Relaxed surfaces of IrRu3 (P63/mmc)

Miller indices refer to the conventional cell with roughly a = 5.4 Å, c = 4.3 Å. A slab's termination, or an adsorbate's site, needn't be the most stable one. Unless it was free, the lattice is the bulk crystal's, which may come from another functional.

A (0001) slab (4 Ir and 12 Ru atoms), relaxed in RPBE:
16
Lattice="5.4859 0 0 -2.743 4.7509 0 0 0 20.9206" pbc="T T F"
Ru 0 1.536 7.268
Ir 2.743 1.584 7.268
Ru -1.413 3.983 7.268
Ru 1.413 3.983 7.268
Ru 1.37 0.791 9.376
Ru 4.116 0.791 9.376
Ir 0 3.167 9.37
Ru 2.743 3.169 9.376
Ru 0 1.582 11.544
Ru -1.373 3.96 11.544
Ru 1.373 3.96 11.544
Ir 2.743 1.584 11.55
Ru 1.33 0.768 13.652
Ru 4.156 0.768 13.652
Ir 0 3.167 13.652
Ru 2.743 3.215 13.652

A (0001) slab with CO added as an adsorbate (1 C, 12 Ir, 1 O and 36 Ru atoms), relaxed in RPBE with the first 24 atoms held:
50
Lattice="0 9.5019 0 -8.2289 4.7509 0 0 0 20.9206" pbc="T T F"
Ru 0 1.536 6.018
Ir -2.743 1.584 6.018
Ru -6.899 3.983 6.018
Ru -4.073 3.983 6.018
Ru -1.413 3.983 6.018
Ir -5.486 6.335 6.018
Ru -2.743 6.287 6.018
Ir 0 6.335 6.018
Ru -6.816 8.734 6.018
Ru -4.156 8.734 6.018
Ru -1.33 8.734 6.018
Ru -5.486 11.038 6.018
Ru -1.37 0.791 8.126
Ir -5.486 3.167 8.12
Ru -2.743 3.169 8.126
Ir 0 3.167 8.12
Ru -6.859 5.542 8.126
Ru -4.113 5.542 8.126
Ru -1.373 5.542 8.126
Ru -5.486 7.92 8.126
Ir -2.743 7.918 8.12
Ru 0 7.92 8.126
Ru -6.856 10.293 8.126
Ru -4.116 10.293 8.126
Ir -2.734 1.589 10.291
Ru 0 1.584 10.291
Ru -6.857 3.968 10.296
Ru -4.107 3.954 10.296
Ru -1.371 3.959 10.292
Ir -5.495 6.34 10.291
Ru -2.735 6.331 10.296
Ir 0 6.324 10.291
Ru -6.858 8.71 10.292
Ru -4.122 8.705 10.296
Ru -1.372 8.719 10.296
Ru -5.494 11.082 10.296
Ir -5.486 3.167 12.394
Ru -2.78 3.207 12.386
Ru -6.874 5.491 12.386
Ru -4.091 5.529 12.389
Ru -1.425 5.554 12.386
Ir -2.743 7.918 12.394
Ru 0 7.945 12.389
Ru -5.449 7.958 12.386
Ru -1.355 10.242 12.386
Ru -6.804 10.305 12.386
Ru -4.138 10.28 12.389
Ir 0.001 3.168 12.588
C 0 3.168 14.451
O -0.001 3.167 15.616

A (0001) slab with CO added as an adsorbate (1 C, 12 Ir, 1 O and 36 Ru atoms), relaxed in RPBE with the first 24 atoms held:
50
Lattice="0 9.5019 0 -8.2289 4.7509 0 0 0 20.9206" pbc="T T F"
Ru 0 1.536 6.018
Ir -2.743 1.584 6.018
Ru -6.899 3.983 6.018
Ru -4.073 3.983 6.018
Ru -1.413 3.983 6.018
Ir -5.486 6.335 6.018
Ru -2.743 6.287 6.018
Ir 0 6.335 6.018
Ru -6.816 8.734 6.018
Ru -4.156 8.734 6.018
Ru -1.33 8.734 6.018
Ru -5.486 11.038 6.018
Ru -1.37 0.791 8.126
Ir -5.486 3.167 8.12
Ru -2.743 3.169 8.126
Ir 0 3.167 8.12
Ru -6.859 5.542 8.126
Ru -4.113 5.542 8.126
Ru -1.373 5.542 8.126
Ru -5.486 7.92 8.126
Ir -2.743 7.918 8.12
Ru 0 7.92 8.126
Ru -6.856 10.293 8.126
Ru -4.116 10.293 8.126
Ir -2.741 1.593 10.303
Ru -6.851 3.966 10.285
Ru -4.109 3.956 10.277
Ru -1.38 3.964 10.286
Ru -8.223 6.329 10.297
Ir -5.487 6.335 10.29
Ru -2.738 6.332 10.277
Ir -0.007 6.329 10.302
Ru -6.849 8.708 10.297
Ru -4.118 8.701 10.285
Ru -1.379 8.71 10.297
Ru -5.489 11.092 10.297
Ru -1.348 0.78 12.388
Ru -2.737 3.178 12.388
Ir -0.004 3.17 12.39
Ru -6.909 5.522 12.388
Ru -1.377 5.533 12.388
Ir -2.735 7.94 12.389
Ru -5.494 7.973 12.388
Ru -6.835 10.279 12.388
Ru -4.143 10.274 12.385
Ru -8.226 12.704 12.385
Ir -5.5 12.652 12.389
Ru -4.109 5.54 12.558
C -4.07 5.515 14.443
O -4.053 5.505 15.608
